Relaxed structures from a DFT study of Be on Ni's site in NiSi (Pnma)

They can include metastable forms and reference structures, such as a clean host or a free molecule. Learned potentials proposed many of the starting structures, and made any amorphous part.

A periodic cell (BeNi47Si48), relaxed in PBEsol:
96
Lattice="0 0 -11.022 0 -10.0772 -5.511 -10.1986 0 -5.511" pbc="T T T"
Ni -10.148 -9.243 -21.018
Si -9.282 -9.243 -18.812
Si -9.288 -5.88 -18.816
Ni -7.695 -7.559 -18.256
Ni -5.149 -7.548 -17.565
Si -6.73 -9.241 -17.021
Si -6.731 -5.876 -17.01
Si -8.555 -7.56 -16.055
Si -3.466 -7.564 -16.055
Si -8.558 -4.201 -16.058
Si -8.558 -0.843 -16.058
Ni -10.145 -9.239 -15.505
Ni -5.052 -9.24 -15.5
Ni -10.148 -5.877 -15.507
Ni -5.047 -5.87 -15.496
Ni -10.151 -2.522 -15.506
Ni -7.594 -9.241 -14.813
Ni -2.505 -9.243 -14.814
Ni -7.597 -5.881 -14.811
Ni -2.494 -5.902 -14.803
Ni -7.57 -2.522 -14.834
Si -6.009 -7.557 -14.259
Si -0.905 -7.567 -14.259
Si -6.003 -4.202 -14.245
Si -6.002 -0.842 -14.245
Si -9.288 -9.24 -13.306
Si -4.192 -9.247 -13.298
Si -9.283 -5.877 -13.301
Si -4.185 -5.889 -13.29
Si -9.283 -2.521 -13.312
Si -4.207 -2.521 -13.313
Ni -2.604 -4.196 -12.761
Ni -2.604 -0.847 -12.762
Ni -7.695 -7.561 -12.745
Ni -2.596 -7.563 -12.746
Ni -7.695 -4.192 -12.749
Ni -7.695 -0.851 -12.749
Ni -5.149 -7.572 -12.054
Ni -0.043 -7.557 -12.058
Ni -5.15 -4.196 -12.051
Ni -0.052 -4.201 -12.058
Ni -5.151 -0.846 -12.05
Si -6.731 -9.244 -11.499
Si -1.626 -9.231 -11.507
Si -6.73 -5.879 -11.51
Si -1.639 -5.876 -11.509
Si -6.741 -2.521 -11.487
Si -1.641 -2.521 -11.51
Si -3.459 -4.198 -10.55
Si -3.459 -0.844 -10.551
Si -8.555 -7.56 -10.544
Si -3.466 -7.556 -10.544
Si -8.558 -4.197 -10.541
Si -8.559 -0.845 -10.541
Ni -5.048 -9.25 -9.985
Ni -10.144 -5.881 -9.993
Ni -5.052 -5.88 -9.989
Ni -10.157 -2.521 -9.994
Ni -5.047 -2.521 -9.984
Ni -7.597 -9.24 -9.3
Ni -2.494 -9.218 -9.292
Ni -7.594 -5.879 -9.302
Ni -2.505 -5.877 -9.303
Ni -7.597 -2.521 -9.293
Ni -2.497 -2.521 -9.304
Si -6.009 -7.563 -8.749
Si -0.906 -7.553 -8.748
Si -6.005 -4.201 -8.741
Si -0.91 -4.202 -8.749
Si -6.004 -0.842 -8.74
Si -0.91 -0.841 -8.75
Si -4.185 -9.231 -7.779
Si -4.191 -5.873 -7.787
Si -9.288 -2.522 -7.79
Si -4.177 -2.522 -7.796
Ni -2.596 -7.557 -7.235
Ni -7.696 -4.21 -7.24
Ni -2.597 -4.206 -7.24
Ni -7.697 -0.832 -7.241
Ni -2.597 -0.837 -7.241
Ni -0.043 -7.563 -6.546
Ni -5.138 -4.169 -6.515
Ni -0.043 -4.198 -6.545
Ni -5.138 -0.874 -6.515
Ni -0.043 -0.845 -6.545
Si -1.638 -9.244 -5.998
Si -1.625 -5.889 -5.996
Si -6.771 -2.521 -6.015
Si -1.639 -2.521 -6.002
Si -3.419 -4.254 -5.045
Si -3.419 -0.789 -5.046
Be -5.008 -2.522 -4.543
Ni -2.554 -2.521 -3.828
Si -0.916 -4.196 -3.243
Si -0.916 -0.847 -3.243
Ni -0.052 -0.842 -1.036
